Relaxed crystal structures

V8Al4C3N (P-3m1), relaxed in r2SCAN:
{"group": "P-3m1", "cell": {"a": 2.876, "c": 26.22}, "sites": [["V", "2d", "1/3", "2/3", 0.043], ["V", "2d", "1/3", "2/3", 0.2077], ["V", "2d", "1/3", "2/3", 0.5421], ["V", "2d", "1/3", "2/3", 0.7064], ["Al", "2d", "1/3", "2/3", 0.3759], ["Al", "2d", "1/3", "2/3", 0.8747], ["C", "1a", 0, 0, 0], ["C", "2c", 0, 0, 0.2506], ["N", "1b", 0, 0, 0.5]]}

MgAl3C3 (P63/mmc), relaxed in r2SCAN:
{"group": "P6_3/mmc", "cell": {"a": 3.373, "c": 16.3}, "sites": [["Mg", "2a", 0, 0, 0], ["Al", "4f", "1/3", "2/3", 0.1258], ["Al", "2d", "1/3", "2/3", 0.75], ["C", "4f", "1/3", "2/3", 0.5905], ["C", "2c", "1/3", "2/3", 0.25]]}

AlSi3C4 (P-43m), relaxed in r2SCAN:
{"group": "P-43m", "cell": {"a": 4.417}, "sites": [["Al", "1a", 0, 0, 0], ["Si", "3c", 0, 0.5, 0.5], ["C", "4e", 0.2589, 0.2589, 0.2589]]}

V6Au2Al2C3 (P-3m1), relaxed in r2SCAN:
{"group": "P-3m1", "cell": {"a": 2.916, "c": 22.027}, "sites": [["C", "1a", 0, 0, 0], ["V", "2d", "1/3", "2/3", 0.0504], ["Al", "2d", "2/3", "1/3", 0.1476], ["V", "2d", "1/3", "2/3", 0.2458], ["C", "2c", 0, 0, 0.296], ["V", "2d", "2/3", "1/3", 0.3444], ["Au", "2d", "1/3", "2/3", 0.4439]]}

V6Au4Al2C3 (R-3m), relaxed in r2SCAN:
{"group": "R-3m", "cell": {"a": 2.919, "c": 80.254}, "sites": [["C", "3a", 0, 0, 0], ["V", "6c", 0, 0, 0.3471], ["Al", "6c", 0, 0, 0.2928], ["V", "6c", 0, 0, 0.4007], ["C", "6c", 0, 0, 0.0811], ["V", "6c", 0, 0, 0.2389], ["Au", "6c", 0, 0, 0.4549], ["Au", "6c", 0, 0, 0.1516]]}

V6Au6Al2C3 (P-3m1), relaxed in r2SCAN:
{"group": "P-3m1", "cell": {"a": 2.917, "c": 31.561}, "sites": [["C", "1a", 0, 0, 0], ["V", "2d", "1/3", "2/3", 0.0351], ["Al", "2d", "2/3", "1/3", 0.1031], ["V", "2d", "1/3", "2/3", 0.1716], ["C", "2c", 0, 0, 0.2066], ["V", "2d", "2/3", "1/3", 0.2404], ["Au", "2d", "1/3", "2/3", 0.3096], ["Au", "2c", 0, 0, 0.386], ["Au", "2d", "2/3", "1/3", 0.4622]]}

V2Au6AlC (P2/m), relaxed in r2SCAN:
{"group": "P2/m", "cell": {"a": 4.997, "b": 2.944, "c": 20.88, "beta": 95.98}, "sites": [["C", "1a", 0, 0, 0], ["C", "1e", 0.5, 0.5, 0], ["V", "2m", 0.6882, 0, 0.052], ["V", "2n", 0.1895, 0.5, 0.0521], ["Al", "2m", 0.382, 0, 0.1608], ["Au", "2n", 0.8947, 0.5, 0.1568], ["Au", "2m", 0.0846, 0, 0.2728], ["Au", "2n", 0.5731, 0.5, 0.263], ["Au", "2m", 0.7845, 0, 0.3835], ["Au", "2n", 0.2895, 0.5, 0.3862], ["Au", "1g", 0.5, 0, 0.5], ["Au", "1f", 0, 0.5, 0.5]]}

V2Au6AlC (P2/m), relaxed in r2SCAN:
{"group": "P2/m", "cell": {"a": 5.053, "b": 2.968, "c": 20.519, "beta": 96.46}, "sites": [["C", "1a", 0, 0, 0], ["C", "1e", 0.5, 0.5, 0], ["V", "2m", 0.6901, 0, 0.0519], ["V", "2n", 0.1891, 0.5, 0.0521], ["Au", "2m", 0.3981, 0, 0.1582], ["Au", "2n", 0.9102, 0.5, 0.1621], ["Al", "2m", 0.0909, 0, 0.2718], ["Au", "2n", 0.6159, 0.5, 0.2721], ["Au", "2m", 0.7905, 0, 0.3884], ["Au", "2n", 0.2765, 0.5, 0.3742], ["Au", "1g", 0.5, 0, 0.5], ["Au", "1f", 0, 0.5, 0.5]]}

V2Au6AlC (P2/m), no spin, relaxed in r2SCAN:
{"group": "P2/m", "cell": {"a": 5.01, "b": 2.943, "c": 20.768, "beta": 94.19}, "sites": [["C", "1a", 0, 0, 0], ["C", "1e", 0.5, 0.5, 0], ["V", "2m", 0.6813, 0, 0.0521], ["V", "2n", 0.1835, 0.5, 0.0522], ["Al", "2m", 0.3771, 0, 0.1616], ["Au", "2n", 0.8718, 0.5, 0.1566], ["Au", "2m", 0.7532, 0, 0.2714], ["Au", "2n", 0.2606, 0.5, 0.2652], ["Au", "2m", 0.1327, 0, 0.3833], ["Au", "2n", 0.6314, 0.5, 0.386], ["Au", "1g", 0.5, 0, 0.5], ["Au", "1f", 0, 0.5, 0.5]]}

V2Au6AlC (Pm), no spin, relaxed in r2SCAN:
{"group": "Pm", "cell": {"a": 5.042, "b": 2.959, "c": 20.598, "beta": 95.92}, "sites": [["C", "1a", 0, 0, 0], ["C", "1b", 0.4991, 0.5, -0.0003], ["V", "1a", 0.6872, 0, 0.0516], ["V", "1b", 0.1888, 0.5, 0.0523], ["Al", "1a", 0.3816, 0, 0.1621], ["Au", "1b", 0.8936, 0.5, 0.1577], ["Au", "1a", 0.0905, 0, 0.2735], ["Au", "1b", 0.5788, 0.5, 0.265], ["Au", "1a", 0.801, 0, 0.3866], ["Au", "1b", 0.305, 0.5, 0.3872], ["Au", "1a", 0.5162, 0, 0.5026], ["Au", "1b", 0.0293, 0.5, 0.505], ["Al", "1a", 0.216, 0, 0.6095], ["Au", "1b", 0.7403, 0.5, 0.614], ["Au", "1a", 0.9018, 0, 0.73], ["Au", "1b", 0.386, 0.5, 0.7128], ["Au", "1a", 0.6005, 0, 0.8402], ["Au", "1b", 0.1082, 0.5, 0.8424], ["V", "1a", 0.3114, 0, 0.9479], ["V", "1b", 0.8122, 0.5, 0.9476]]}

Mo2Au6AlC (Pmm2), relaxed in r2SCAN:
{"group": "Pmm2", "cell": {"a": 2.937, "b": 21.875, "c": 4.912}, "sites": [["C", "1a", 0, 0, 0], ["C", "1c", 0.5, 0, 0.5018], ["Mo", "2g", 0, 0.0623, 0.3407], ["Mo", "2h", 0.5, 0.0629, 0.8468], ["Al", "2g", 0, 0.1679, 0.6993], ["Au", "2h", 0.5, 0.1708, 0.1829], ["Au", "2g", 0, 0.2835, 0.0891], ["Au", "2h", 0.5, 0.2672, 0.5936], ["Au", "2g", 0, 0.3858, 0.4683], ["Au", "2h", 0.5, 0.3915, 0.9637], ["Au", "1b", 0, 0.5, 0.8163], ["Au", "1d", 0.5, 0.5, 0.321]]}

V2Au4Al2C (P-3m1), relaxed in r2SCAN:
{"group": "P-3m1", "cell": {"a": 2.9, "c": 18.179}, "sites": [["C", "1a", 0, 0, 0], ["V", "2d", "1/3", "2/3", 0.0615], ["Al", "2d", "2/3", "1/3", 0.1789], ["Au", "2c", 0, 0, 0.2964], ["Au", "2d", "1/3", "2/3", 0.4334]]}

V10Au2Al6C5 (R-3m), relaxed in r2SCAN:
{"group": "R-3m", "cell": {"a": 2.892, "c": 118.65}, "sites": [["C", "3a", 0, 0, 0], ["V", "6c", 0, 0, 0.3239], ["Al", "6c", 0, 0, 0.3609], ["V", "6c", 0, 0, 0.2876], ["C", "6c", 0, 0, 0.0552], ["V", "6c", 0, 0, 0.398], ["Al", "6c", 0, 0, 0.2506], ["V", "6c", 0, 0, 0.4343], ["C", "6c", 0, 0, 0.1105], ["V", "6c", 0, 0, 0.2135], ["Al", "6c", 0, 0, 0.4711], ["Au", "6c", 0, 0, 0.1559]]}
